Relaxed point defects in BaBi2O4 (C2/m)

Each is one defect in a periodic cell, named by the atoms that it adds and removes. Nearby atoms may have rearranged, and its site needn't be the most stable one. Unless it was free, the lattice is the bulk crystal's, which may come from another functional.

One interstitial Cu atom (Ba8Bi16CuO32, charge +1), loosely relaxed in r2SCAN+rVV10:
57
Lattice="0.4876 -8.8505 -6.0565 -0.4876 -8.8505 6.0565 -9.3063 -2.2126 -6.5615" pbc="T T T"
Ba -3.866 -8.853 -7.909
Bi -7.282 -15.493 -7.601
Bi -7.176 -11.065 -7.631
Bi -7.25 -6.697 -7.575
O -5.142 -11.127 -7.42
O -5.222 -6.622 -7.368
O -7.351 -13.292 -6.943
O -7.227 -8.883 -6.867
O -7.421 -4.455 -6.93
O -1.76 -10.975 -5.958
O -7.788 -15.495 -5.478
O -7.637 -11.092 -5.504
O -7.738 -2.239 -5.47
O -7.711 -6.671 -5.449
O -3.524 -8.771 -5.323
O -3.415 -13.446 -5.232
Bi -1.529 -8.874 -4.991
Bi -8.106 -17.752 -4.876
Bi -8.048 -13.237 -4.922
Bi -8.009 -8.92 -4.856
Bi -8.056 -4.449 -4.887
Ba -4.805 -11.078 -4.765
Ba -5.12 -15.483 -4.65
Ba -4.945 -6.697 -4.674
O -6.353 -17.747 -3.793
O -6.326 -13.239 -3.813
O -6.26 -8.943 -3.751
O -6.332 -4.435 -3.789
O -2.847 -11.053 -2.91
O -2.932 -6.726 -2.608
O -2.901 -15.518 -2.545
Ba -4.335 -13.255 -1.79
Ba -4.325 -4.536 -1.824
Bi -1.211 -11.053 -1.682
Ba -4.352 -8.882 -1.734
Bi -1.073 -2.157 -1.681
Bi -1.148 -6.755 -1.604
Bi -1.031 -15.464 -1.501
Bi -7.72 -11.091 -1.539
O -5.714 -11.091 -1.176
O -5.752 -6.666 -1.229
O -1.502 -4.347 -1.196
O -1.352 -17.657 -1.015
O -1.477 -13.291 -1.017
O -1.511 -8.901 -0.963
O -7.963 -8.871 -0.87
O -2.356 -11.175 0.144
O -1.77 -15.49 0.508
O -1.436 -6.445 0.489
O -4.038 -13.389 0.887
O -3.967 -8.718 0.965
Bi -1.892 -4.179 0.95
Bi -2.021 -13.29 1.1
Bi -2.037 -9.355 1.243
Ba -5.403 -11.103 1.406
Cu -2.555 -6.75 1.892
O -3.071 -10.798 2.944

One interstitial Cu atom (Ba8Bi16CuO32, charge +3, atomic moments summing to 1.8 μB), loosely relaxed in r2SCAN+rVV10:
57
Lattice="0.4876 -8.8505 -6.0565 -0.4876 -8.8505 6.0565 -9.3063 -2.2126 -6.5615" pbc="T T T"
Ba -3.745 -8.87 -7.84
Bi -7.309 -11.102 -7.664
Bi -7.302 -6.611 -7.659
O -5.277 -11.008 -7.551
O -5.27 -6.716 -7.57
Bi -7.38 -15.381 -7.518
O -7.487 -8.858 -7.072
O -7.075 -13.312 -6.762
O -7.053 -4.408 -6.753
O -1.339 -11.098 -5.655
O -7.756 -11.056 -5.556
O -8.085 -15.495 -5.484
O -7.735 -6.661 -5.549
O -8.109 -2.23 -5.507
O -3.538 -13.275 -5.216
O -3.434 -8.822 -5.225
Bi -8.067 -8.861 -4.968
Bi -1.386 -8.928 -4.991
Bi -8.349 -17.714 -4.897
Bi -8.098 -13.181 -4.862
Ba -4.922 -11.082 -4.895
Ba -4.932 -6.624 -4.885
Bi -8.083 -4.538 -4.857
O -6.268 -17.731 -4.402
Ba -4.903 -15.313 -4.403
O -6.268 -8.868 -3.979
O -6.424 -13.137 -3.666
O -6.41 -4.575 -3.658
O -2.913 -11.165 -2.761
O -2.985 -6.551 -2.748
O -2.965 -2.309 -2.657
O -2.957 -15.417 -2.568
Ba -4.089 -8.862 -2.315
Ba -4.413 -13.145 -1.753
Bi -1.12 -15.469 -1.652
Bi -1.234 -6.604 -1.652
Ba -4.45 -4.59 -1.713
Bi -1.196 -11.108 -1.636
Bi -1.195 -2.285 -1.64
Bi -7.865 -11.201 -1.478
O -1.481 -17.708 -1.063
O -1.597 -8.867 -1.116
O -1.477 -13.293 -1.016
O -5.897 -10.671 -0.963
O -1.534 -4.447 -1.022
O -5.899 -7.05 -0.942
O -7.972 -8.862 -0.837
Cu -6.118 -8.863 -0.21
O -1.918 -11.063 0.376
O -1.971 -6.657 0.361
O -1.393 -15.496 0.506
O -4.278 -8.868 0.573
O -3.97 -13.343 0.769
Bi -2.213 -8.847 0.946
Bi -1.953 -13.24 1.111
Bi -2.004 -4.449 1.106
Ba -5.369 -11.299 1.613

One interstitial Cu atom (Ba8Bi16CuO32, charge +2, atomic moments summing to 0.9 μB), loosely relaxed in r2SCAN+rVV10:
57
Lattice="0.4876 -8.8505 -6.0565 -0.4876 -8.8505 6.0565 -9.3063 -2.2126 -6.5615" pbc="T T T"
Ba -3.816 -8.869 -7.884
Bi -7.294 -11.106 -7.661
Bi -7.29 -6.607 -7.658
Bi -7.322 -15.426 -7.517
O -5.267 -11.048 -7.498
O -5.26 -6.678 -7.524
O -7.438 -8.857 -7.056
O -7.136 -13.306 -6.801
O -7.102 -4.416 -6.786
O -1.326 -11.089 -5.657
O -7.777 -11.058 -5.559
O -7.754 -6.659 -5.554
O -7.984 -2.241 -5.459
O -7.962 -15.486 -5.444
O -3.549 -13.255 -5.234
O -3.479 -8.845 -5.242
Bi -8.08 -8.859 -4.977
Bi -1.435 -8.886 -5.014
Bi -8.113 -13.21 -4.878
Ba -4.938 -11.078 -4.861
Ba -4.933 -6.629 -4.867
Bi -8.089 -4.515 -4.867
Bi -8.23 -17.717 -4.821
Ba -4.927 -15.319 -4.447
O -6.258 -17.73 -4.181
O -6.301 -8.862 -3.956
O -6.431 -13.146 -3.69
O -6.407 -4.575 -3.678
O -2.905 -11.155 -2.777
O -2.951 -6.559 -2.789
O -2.981 -2.3 -2.663
O -2.969 -15.422 -2.63
Ba -4.13 -8.859 -2.268
Ba -4.419 -13.138 -1.772
Bi -1.164 -15.478 -1.661
Ba -4.441 -4.594 -1.736
Bi -1.207 -2.266 -1.65
Bi -1.197 -11.105 -1.636
Bi -1.231 -6.608 -1.649
Bi -7.808 -11.162 -1.469
O -1.523 -17.716 -1.086
O -1.602 -8.864 -1.113
O -1.485 -13.289 -1.037
O -5.82 -10.745 -1.036
O -5.823 -6.987 -1.017
O -1.543 -4.441 -1.034
O -7.876 -8.867 -0.765
Cu -6.062 -8.87 -0.133
O -1.628 -15.499 0.437
O -1.927 -11.069 0.373
O -1.999 -6.651 0.352
O -4.256 -8.874 0.62
O -3.996 -13.333 0.76
Bi -2.197 -8.851 0.961
Bi -1.979 -13.287 1.086
Bi -2.016 -4.437 1.092
Ba -5.394 -11.285 1.587

One interstitial Cu atom (Ba20Bi40CuO80, charge -1), relaxed in r2SCAN+rVV10:
141
Lattice="9.7939 11.0631 0.505 -9.7939 11.0631 -0.505 -0.9752 -8.8505 12.113" pbc="T T T"
O -1.887 2.224 0.319
O -1.876 6.636 0.372
O -1.892 11.062 0.378
O -1.877 15.486 0.369
O -8.152 11.064 0.473
O -4.035 4.424 0.781
O -4.036 8.839 0.768
O 7.901 8.836 0.827
O -4.035 13.286 0.769
Bi -2.012 4.412 1.034
Bi -2.009 17.709 1.036
O 1.537 4.438 1.066
Bi -2.019 8.844 1.052
Bi -8.587 8.909 1.132
O 1.52 8.855 1.076
Bi -2.017 13.279 1.053
O 1.518 13.276 1.076
O 1.538 17.691 1.063
O 5.625 11.066 1.222
O 5.761 6.635 1.292
Ba -5.387 11.063 1.317
Ba -5.426 6.642 1.353
Bi 7.684 11.063 1.461
Bi 1.204 2.153 1.639
Bi 1.205 6.627 1.654
Bi 1.195 11.064 1.664
Bi 1.205 15.504 1.654
Ba 4.365 4.417 1.867
Ba 4.361 8.851 1.852
Ba 4.357 13.278 1.86
O -6.848 8.883 2.241
O 2.944 2.176 2.749
O 2.954 6.635 2.736
O 2.953 15.495 2.737
O 2.93 11.063 2.764
Cu -0.245 -0.007 3.042
O -3.432 2.18 3.31
O -3.44 6.631 3.32
O -3.417 11.062 3.293
O -3.441 15.488 3.322
O 6.362 8.883 3.814
Ba -4.855 4.421 4.199
Ba -4.843 8.847 4.197
Ba -4.849 13.274 4.206
Bi -1.694 2.155 4.422
Bi -1.691 6.622 4.403
Bi -1.682 11.061 4.393
Bi -1.692 15.497 4.403
Bi -8.269 6.65 4.518
Ba 4.94 6.644 4.696
Ba 4.902 11.062 4.739
O -6.246 6.639 4.772
O -6.11 11.058 4.84
Bi 8.101 8.903 4.926
O -2.024 4.435 4.995
Bi 1.522 4.416 5.022
O -2.005 8.849 4.981
Bi 1.53 8.847 5.004
O -2.008 13.27 4.982
Bi 1.533 13.281 5.004
O -2.126 -0.002 5.079
Bi 1.625 -0.002 5.106
O -8.395 8.839 5.233
O 3.545 4.427 5.271
O 3.548 8.84 5.287
O 3.55 13.286 5.287
O 7.768 6.622 5.498
O 1.406 2.227 5.738
O 1.391 6.64 5.689
O 1.405 11.064 5.679
O 1.39 15.489 5.685
O -2.37 6.647 6.437
O -2.37 11.06 6.424
O -2.394 -2.216 6.493
O -2.399 2.211 6.492
O -8.75 6.625 6.643
O -4.521 4.427 6.828
O -4.513 8.842 6.825
O -4.567 -0.004 6.884
O 7.422 4.41 6.942
Bi -2.503 4.414 7.111
O 1.036 4.441 7.147
Bi -2.497 8.847 7.105
O 1.046 8.856 7.127
Bi -2.498 13.273 7.106
O 1.049 13.275 7.126
Bi -2.555 -0.003 7.188
Bi -9.071 4.425 7.217
O 1.05 0 7.258
O 5.277 2.216 7.344
O 5.267 6.64 7.323
Ba -5.89 2.223 7.415
Ba -5.884 6.638 7.397
Bi 7.285 6.645 7.613
Bi 0.715 6.641 7.725
Bi 0.72 11.065 7.711
Bi 0.725 -2.222 7.772
Bi 0.718 2.221 7.765
Ba 3.921 -0.009 7.948
Ba 3.902 4.434 7.896
Ba 3.891 8.836 7.917
O -7.312 4.424 8.277
O 2.492 -2.243 8.812
O 2.479 2.241 8.811
O 2.471 6.637 8.791
O 2.469 11.066 8.783
O -3.943 -2.213 9.388
O -3.93 2.209 9.386
O -3.932 6.639 9.379
O -3.941 11.034 9.361
O 5.84 4.454 9.863
Ba -5.364 -0.012 10.249
Ba -5.352 4.438 10.252
Ba -5.365 8.839 10.275
Bi -2.184 -2.214 10.448
Bi -2.177 6.635 10.445
Bi -2.18 11.055 10.407
Bi -8.701 2.214 10.475
Bi -2.181 2.211 10.459
Ba 4.41 2.221 10.731
O -6.688 2.216 10.779
O -6.73 6.633 10.848
Ba 4.421 6.638 10.773
Bi 7.606 4.433 10.904
O -2.506 -4.413 11.022
O -2.51 0.001 11.043
O -2.507 4.42 11.043
O -2.5 8.835 11.025
Bi 1.046 -4.435 11.064
Bi 1.035 0.001 11.065
Bi 1.035 4.428 11.065
Bi 1.041 8.862 11.059
O -8.863 4.426 11.173
O 3.054 -0.005 11.332
O 3.051 4.433 11.345
O 3.059 8.848 11.342
O 7.282 2.212 11.421
O 0.91 -2.2 11.734
O 0.908 2.215 11.746
O 0.908 6.628 11.733
O 0.936 11.064 11.678

One interstitial Cu atom (Ba20Bi40CuO80, atomic moments summing to 0.7 μB), relaxed in r2SCAN+rVV10:
141
Lattice="9.7939 11.0631 0.505 -9.7939 11.0631 -0.505 -0.9752 -8.8505 12.113" pbc="T T T"
O -1.872 2.207 0.349
O -1.884 6.633 0.375
O -1.889 11.062 0.376
O -1.884 15.489 0.372
O -8.219 11.064 0.534
O -4.033 4.418 0.772
O -4.034 8.846 0.77
O -4.033 13.28 0.771
O 7.912 8.851 0.852
Bi -2.015 4.419 1.042
Bi -2.017 8.848 1.049
Bi -2.016 13.276 1.049
Bi -2.013 17.702 1.043
O 1.536 4.438 1.067
Bi -8.574 8.853 1.144
O 1.526 8.854 1.074
O 1.524 13.278 1.075
O 1.536 17.692 1.064
Ba -5.404 6.634 1.346
O 5.762 6.641 1.282
Ba -5.395 11.064 1.341
O 5.694 11.066 1.254
Bi 7.73 11.061 1.48
Bi 1.217 2.211 1.651
Bi 1.208 6.64 1.66
Bi 1.202 11.065 1.665
Bi 1.207 15.491 1.66
Ba 4.387 4.426 1.855
Ba 4.37 8.846 1.857
Ba 4.366 13.283 1.861
O -6.831 8.854 2.235
O 2.961 2.206 2.743
O 2.959 6.637 2.734
O 2.951 11.064 2.741
O 2.958 15.493 2.734
Cu -0.248 -0.009 3.044
O -3.449 2.21 3.317
O -3.445 6.635 3.323
O -3.438 11.063 3.317
O -3.446 15.489 3.324
O 6.346 8.855 3.819
Ba -4.876 4.43 4.206
Ba -4.852 8.844 4.196
Ba -4.857 13.281 4.201
Bi -1.707 2.214 4.408
Bi -1.693 6.637 4.398
Bi -1.689 11.062 4.393
Bi -1.694 15.485 4.398
Bi -8.266 6.644 4.51
Ba 4.918 6.636 4.707
Ba 4.91 11.063 4.715
O -6.248 6.646 4.78
O -6.178 11.06 4.806
Bi 8.088 8.847 4.913
O -2.058 -0.001 5.016
O -2.023 4.436 4.993
Bi 1.526 4.424 5.015
O -2.011 8.849 4.983
Bi 1.529 8.851 5.007
O -2.013 13.272 4.984
Bi 1.531 13.279 5.008
Bi 1.581 0.002 5.086
O -8.409 8.856 5.204
O 3.545 4.422 5.281
O 3.546 8.847 5.285
O 3.548 13.281 5.286
O 7.77 6.624 5.496
O 1.395 2.212 5.711
O 1.398 6.638 5.685
O 1.403 11.065 5.681
O 1.399 15.493 5.683
O -2.375 6.642 6.432
O -2.372 11.061 6.427
O -2.387 -2.218 6.459
O -2.388 2.215 6.46
O -8.752 6.637 6.632
O -4.537 -0.001 6.847
O -4.523 4.429 6.832
O -4.517 8.847 6.827
O 7.417 4.417 6.937
Bi -2.521 -0.001 7.139
Bi -2.506 4.429 7.115
O 1.039 4.431 7.137
Bi -2.5 8.85 7.106
O 1.042 8.853 7.128
Bi -2.502 13.271 7.107
O 1.044 13.278 7.128
O 1.038 0.002 7.204
Bi -9.071 4.425 7.214
O 5.273 2.212 7.339
O 5.268 6.637 7.333
Ba -5.893 2.217 7.411
Ba -5.89 6.639 7.405
Bi 7.285 6.632 7.618
Bi 0.718 2.226 7.747
Bi 0.719 6.642 7.72
Bi 0.723 11.065 7.715
Bi 0.72 -2.224 7.75
Ba 3.916 -0.008 7.935
Ba 3.898 4.431 7.903
Ba 3.896 8.847 7.913
O -7.317 4.426 8.283
O 2.481 -2.225 8.802
O 2.477 2.224 8.8
O 2.471 6.639 8.791
O 2.473 11.065 8.787
O -3.937 -2.213 9.382
O -3.932 2.211 9.382
O -3.932 6.638 9.379
O -3.939 11.053 9.372
O 5.851 4.438 9.874
Ba -5.36 -0.004 10.253
Ba -5.356 4.429 10.257
Ba -5.361 8.844 10.268
Bi -2.18 6.635 10.45
Bi -2.179 11.05 10.424
Bi -2.184 -2.213 10.451
Bi -8.733 2.215 10.524
Bi -2.183 2.211 10.456
Ba 4.417 2.221 10.743
O -6.717 2.214 10.815
O -6.73 6.638 10.838
Ba 4.428 6.638 10.765
Bi 7.612 4.436 10.926
O -2.504 -4.425 11.034
O -2.504 -0.002 11.042
O -2.503 4.424 11.042
O -2.501 8.846 11.034
Bi 1.046 -4.421 11.059
Bi 1.039 0.004 11.064
Bi 1.038 4.426 11.065
Bi 1.044 8.849 11.055
O -8.869 4.43 11.207
O 3.059 0.001 11.337
O 3.055 4.429 11.344
O 3.061 8.848 11.338
O 7.295 2.211 11.474
O 0.915 -2.205 11.739
O 0.911 2.215 11.744
O 0.913 6.635 11.738
O 0.927 11.062 11.71

One interstitial Mg atom (Ba8Bi16MgO32, charge +2), loosely relaxed in r2SCAN+rVV10:
57
Lattice="0.4876 -8.8505 -6.0565 -0.4876 -8.8505 6.0565 -9.3063 -2.2126 -6.5615" pbc="T T T"
Ba -3.82 -8.867 -7.867
Bi -7.295 -11.109 -7.658
Bi -7.293 -6.602 -7.653
Bi -7.354 -15.446 -7.518
O -5.263 -11.063 -7.519
O -5.261 -6.663 -7.539
O -7.392 -8.858 -7.04
O -7.152 -13.307 -6.809
O -7.126 -4.417 -6.794
O -1.303 -11.085 -5.651
O -7.75 -11.057 -5.552
O -7.749 -6.661 -5.549
O -7.999 -2.247 -5.457
O -7.989 -15.478 -5.445
O -3.543 -13.243 -5.227
O -3.473 -8.851 -5.229
Bi -8.062 -8.861 -4.969
Bi -1.424 -8.887 -5.017
Bi -8.105 -13.21 -4.876
Ba -4.946 -11.076 -4.871
Ba -4.937 -6.634 -4.876
Bi -8.083 -4.512 -4.862
Bi -8.261 -17.718 -4.837
Ba -4.903 -15.298 -4.423
O -6.252 -17.725 -4.298
O -6.29 -8.859 -3.934
O -6.41 -13.155 -3.706
O -6.379 -4.57 -3.702
O -2.88 -11.152 -2.774
O -2.926 -6.562 -2.785
O -2.994 -15.423 -2.616
O -2.988 -2.298 -2.646
Ba -4.064 -8.86 -2.288
Ba -4.425 -13.108 -1.756
Bi -1.174 -15.478 -1.67
Ba -4.456 -4.627 -1.721
Bi -1.204 -2.267 -1.651
Bi -1.175 -11.11 -1.618
Bi -1.212 -6.601 -1.626
Bi -7.839 -11.145 -1.472
O -1.524 -17.719 -1.088
O -1.553 -8.862 -1.102
O -1.484 -13.293 -1.033
O -5.862 -10.692 -1.026
O -5.864 -7.037 -1.004
O -1.551 -4.434 -1.027
O -8.035 -8.866 -0.806
Mg -6.099 -8.868 -0.152
O -1.63 -15.503 0.432
O -1.931 -11.078 0.378
O -2.006 -6.641 0.36
O -4.2 -8.878 0.567
O -3.993 -13.341 0.768
Bi -2.18 -8.852 0.974
Bi -1.971 -13.296 1.089
Bi -2.007 -4.427 1.102
Ba -5.365 -11.3 1.611

One interstitial Mg atom (Ba8Bi16MgO32), loosely relaxed in r2SCAN+rVV10:
57
Lattice="0.4876 -8.8505 -6.0565 -0.4876 -8.8505 6.0565 -9.3063 -2.2126 -6.5615" pbc="T T T"
Bi -7.374 -15.679 -7.757
Ba -3.991 -8.916 -7.758
Bi -7.364 -11.126 -7.535
Bi -7.483 -6.636 -7.333
O -5.345 -11.147 -7.186
O -5.444 -6.838 -7.167
O -7.698 -13.331 -7.008
O -7.648 -8.894 -6.843
O -6.942 -4.445 -6.761
Mg -9.162 -18.66 -6.262
O -1.59 -10.995 -5.805
O -7.667 -15.581 -5.584
O -7.826 -11.177 -5.408
O -3.534 -13.291 -5.312
O -3.617 -8.826 -5.13
O -7.841 -6.654 -5.06
Ba -4.863 -15.537 -4.861
Bi -8.125 -13.385 -4.911
Bi -7.997 -4.276 -4.906
Bi -8.142 -8.908 -4.738
Ba -4.975 -11.163 -4.633
Bi -1.723 -9.216 -4.596
Ba -5.055 -6.628 -4.574
Bi -8.08 -17.103 -4.064
O -6.34 -13.376 -3.878
O -6.3 -8.974 -3.856
O -6.119 -17.746 -3.815
O -6.335 -4.201 -3.732
O -2.563 -10.648 -3.109
O -2.895 -2.026 -2.779
O -3.25 -15.623 -2.687
O -2.896 -6.651 -2.749
Bi -1.347 -15.407 -1.951
Ba -4.312 -8.818 -1.951
Ba -4.348 -4.352 -1.911
Ba -4.655 -13.513 -1.764
Bi -7.621 -11.209 -1.788
Bi -1.161 -2.049 -1.69
Bi -1.036 -11.079 -1.637
Bi -1.165 -6.584 -1.637
O -5.598 -11.027 -1.464
O -8.357 -9.004 -1.514
O -5.82 -6.704 -1.494
O -1.805 -13.17 -1.271
O -1.315 -8.84 -1.059
O -1.557 -4.365 -1.11
O -1.579 -15.381 0.209
O -8.235 -11.058 0.294
O -1.905 -11.044 0.296
O -1.894 -6.609 0.39
O -3.955 -8.845 0.6
O -4.05 -13.34 0.83
Bi -2.015 -13.313 0.932
Bi -1.968 -8.866 1.014
Bi -2.002 -4.39 0.988
Ba -5.402 -10.987 1.207
O -1.519 -8.72 4.992

One interstitial Mg atom (Ba8Bi16MgO32, charge +1, atomic moments summing to 0.8 μB), loosely relaxed in r2SCAN+rVV10:
57
Lattice="0.4876 -8.8505 -6.0565 -0.4876 -8.8505 6.0565 -9.3063 -2.2126 -6.5615" pbc="T T T"
Bi -7.358 -15.686 -7.721
Ba -3.903 -8.89 -7.739
Bi -7.331 -11.149 -7.563
Bi -7.383 -6.656 -7.411
O -5.315 -11.129 -7.23
O -5.366 -6.802 -7.145
O -7.63 -13.355 -6.973
O -7.578 -8.917 -6.887
O -7.091 -4.468 -6.823
Mg -9.276 -18.78 -6.385
O -1.578 -10.98 -5.809
O -7.841 -2.221 -5.717
O -7.65 -15.596 -5.541
O -7.809 -11.174 -5.432
O -3.524 -13.25 -5.331
O -7.861 -6.664 -5.276
O -3.635 -8.841 -5.101
Ba -4.819 -15.492 -4.857
Bi -8.121 -13.355 -4.897
Bi -8.048 -4.315 -4.913
Bi -8.156 -8.93 -4.817
Ba -4.991 -11.149 -4.657
Bi -1.752 -9.244 -4.552
Ba -5.047 -6.636 -4.554
Bi -8.046 -17.236 -4.208
O -6.112 -17.694 -3.785
O -6.35 -13.364 -3.844
O -6.366 -8.956 -3.822
O -6.363 -4.254 -3.768
O -2.574 -10.672 -3.085
O -2.899 -2.062 -2.788
O -3.235 -15.558 -2.698
O -2.9 -6.651 -2.733
Bi -1.345 -15.322 -1.966
Ba -4.318 -8.825 -1.92
Ba -4.336 -4.364 -1.914
Ba -4.624 -13.461 -1.754
Bi -7.614 -11.168 -1.769
Bi -1.16 -2.05 -1.709
Bi -1.04 -11.066 -1.606
Bi -1.172 -6.583 -1.619
O -5.814 -6.713 -1.469
O -5.616 -11.02 -1.372
O -8.347 -9.003 -1.388
O -1.821 -13.153 -1.244
O -1.497 -4.355 -1.097
O -1.336 -8.842 -1.046
O -1.553 -15.367 0.22
O -1.907 -11.039 0.327
O -1.915 -6.596 0.395
O -3.968 -8.846 0.638
O -4.056 -13.343 0.852
Bi -2.024 -13.304 0.962
Bi -1.978 -8.86 1.034
Bi -1.994 -4.368 0.987
Ba -5.374 -11.001 1.277
O -1.598 -8.708 4.904

One interstitial B atom (BBa8Bi16O32, charge +3), loosely relaxed in r2SCAN+rVV10:
57
Lattice="0.4876 -8.8505 -6.0565 -0.4876 -8.8505 6.0565 -9.3063 -2.2126 -6.5615" pbc="T T T"
O -7.887 -11.066 -11.18
B -6.702 -11.06 -10.397
O -6.169 -9.843 -10.075
Ba -3.857 -8.914 -7.966
Bi -7.311 -6.626 -7.626
Bi -7.311 -15.474 -7.51
Bi -7.315 -10.988 -7.531
O -5.308 -10.987 -7.197
O -7.371 -8.766 -6.899
O -7.566 -4.346 -6.892
O -7.252 -13.214 -6.817
O -0.914 -11.084 -5.523
O -7.572 -6.549 -5.458
O -7.975 -10.974 -5.438
O -3.504 -8.845 -5.378
O -7.663 -15.417 -5.332
O -3.609 -13.252 -5.175
Bi -8.417 -17.563 -5.018
Bi -8.234 -13.173 -4.951
Bi -1.487 -8.884 -4.96
Bi -8.44 -4.555 -4.982
Bi -8.1 -8.768 -4.874
Ba -4.854 -6.739 -4.799
Ba -4.919 -15.44 -4.673
Ba -4.91 -10.978 -4.663
O -6.674 -3.436 -3.992
O -6.372 -8.883 -3.773
O -6.751 -12.842 -3.465
O -2.905 -11.045 -2.781
O -2.842 -15.507 -2.742
O -3.067 -6.606 -2.731
O -2.964 -2.256 -2.617
Bi -7.617 -11.36 -1.969
Ba -4.207 -13.315 -1.932
Ba -4.43 -8.814 -1.803
Ba -4.487 -4.369 -1.772
Bi -1.065 -15.59 -1.686
Bi -1.311 -6.59 -1.685
O -5.766 -15.487 -1.576
Bi -1.229 -10.986 -1.617
Bi -1.16 -2.257 -1.646
O -5.73 -11.156 -1.295
O -5.778 -6.629 -1.247
O -1.367 -13.318 -1.068
O -1.552 -17.754 -1.038
O -1.604 -8.802 -1.044
O -1.657 -4.398 -1
O -8.077 -8.809 -0.851
O -2.082 -11.068 0.358
O -1.977 -6.61 0.371
O -1.407 -15.531 0.487
O -3.9 -13.517 0.662
O -4.063 -8.71 0.871
Bi -1.905 -13.29 1.013
Bi -2.017 -8.717 1.078
Bi -2.064 -4.508 1.132
Ba -4.803 -11.142 1.169

One interstitial B atom (BBa8Bi16O32, charge +1), loosely relaxed in r2SCAN+rVV10:
57
Lattice="0.4876 -8.8505 -6.0565 -0.4876 -8.8505 6.0565 -9.3063 -2.2126 -6.5615" pbc="T T T"
Ba -3.944 -8.886 -7.898
Bi -7.37 -15.473 -7.682
Bi -7.309 -11.03 -7.683
Bi -7.311 -6.671 -7.63
O -5.276 -6.628 -7.46
O -5.293 -11.101 -7.37
O -7.384 -13.272 -6.961
O -7.344 -4.428 -6.979
O -7.275 -8.86 -6.904
O -1.629 -11.001 -5.757
O -7.887 -15.502 -5.56
O -8.014 -11.066 -5.601
O -7.751 -2.198 -5.577
O -7.723 -6.613 -5.496
O -3.536 -13.427 -5.269
O -3.564 -8.788 -5.287
Bi -8.154 -13.282 -4.969
Bi -1.555 -8.814 -4.98
Bi -8.061 -4.385 -4.957
Bi -8.236 -17.754 -4.899
Bi -8.036 -8.819 -4.886
Ba -4.902 -11.06 -4.786
Ba -4.961 -6.644 -4.764
Ba -5.287 -15.411 -4.693
O -6.367 -17.73 -3.926
O -6.33 -4.357 -3.856
O -6.445 -13.165 -3.841
O -6.27 -8.93 -3.822
O -3.114 -15.531 -2.913
O -2.946 -11.129 -2.927
O -2.975 -6.62 -2.838
O -2.978 -2.262 -2.797
Ba -4.43 -13.248 -1.857
Ba -4.259 -8.821 -1.88
Bi -1.243 -11.188 -1.791
Ba -4.414 -4.501 -1.845
Bi -1.166 -6.562 -1.74
Bi -1.258 -2.186 -1.686
Bi -7.752 -11.11 -1.64
Bi -0.988 -15.486 -1.538
O -5.848 -6.806 -1.256
O -5.746 -10.935 -1.244
O -1.422 -8.962 -1.211
O -8.566 -8.84 -1.193
O -1.543 -17.667 -1.067
O -1.565 -13.321 -1.086
O -1.528 -4.358 -1.04
O -2.243 -11.087 0.15
O -1.765 -15.471 0.449
O -4.089 -13.339 0.735
Bi -1.521 -9.13 0.898
Bi -2.083 -13.299 1.064
Bi -2.029 -4.226 1.063
O -3.555 -8.291 1.344
Ba -5.382 -11.065 1.361
O -1.726 -6.835 1.681
B -2.966 -7.209 2.061

One interstitial B atom (BBa8Bi16O32, charge +2, atomic moments summing to 0.7 μB), loosely relaxed in r2SCAN+rVV10:
57
Lattice="0.4876 -8.8505 -6.0565 -0.4876 -8.8505 6.0565 -9.3063 -2.2126 -6.5615" pbc="T T T"
Ba -3.849 -8.85 -7.805
Bi -7.22 -15.267 -7.699
Bi -7.247 -11.058 -7.563
Bi -7.235 -6.676 -7.536
O -5.239 -11.017 -7.266
O -5.241 -6.723 -7.215
O -7.471 -8.841 -6.878
O -7.185 -13.231 -6.823
O -7.043 -4.448 -6.704
O -7.729 -15.51 -5.593
O -1.49 -11.061 -5.634
O -7.827 -2.232 -5.472
O -7.796 -11.056 -5.421
O -7.786 -6.656 -5.397
O -3.504 -13.374 -5.223
O -3.527 -8.857 -5.141
Bi -8.063 -13.296 -4.865
Bi -8.313 -8.856 -4.943
Bi -1.493 -8.815 -4.94
Bi -8.142 -17.6 -4.82
Bi -8.074 -4.487 -4.781
Ba -4.926 -15.53 -4.688
Ba -4.865 -11.116 -4.658
Ba -4.884 -6.636 -4.623
O -6.381 -17.705 -3.736
O -6.37 -13.345 -3.71
O -6.259 -8.89 -3.586
O -6.418 -4.455 -3.589
O -3.046 -15.443 -2.657
O -2.79 -6.552 -2.66
O -2.986 -2.221 -2.723
O -2.999 -11.1 -2.553
B -6.811 -9.416 -2.452
O -6.216 -10.565 -1.855
O -7.977 -8.994 -1.916
Ba -4.466 -13.313 -1.787
Ba -3.984 -8.725 -1.831
Ba -4.363 -4.421 -1.777
Bi -1.276 -15.423 -1.618
Bi -1.204 -11.13 -1.552
Bi -1.007 -6.585 -1.567
Bi -1.277 -2.279 -1.601
Bi -8.242 -11.415 -1.488
O -5.727 -6.747 -1.318
O -1.397 -17.715 -0.986
O -1.62 -13.269 -0.966
O -1.528 -4.451 -0.953
O -1.408 -8.837 -0.944
O -2.02 -15.496 0.405
O -1.816 -11.079 0.498
O -1.265 -6.615 0.66
O -4.121 -13.21 0.845
O -3.948 -8.841 0.793
Bi -2.099 -13.321 1.164
Bi -1.929 -8.937 1.163
Bi -1.991 -4.372 1.171
Ba -5.465 -10.989 1.35
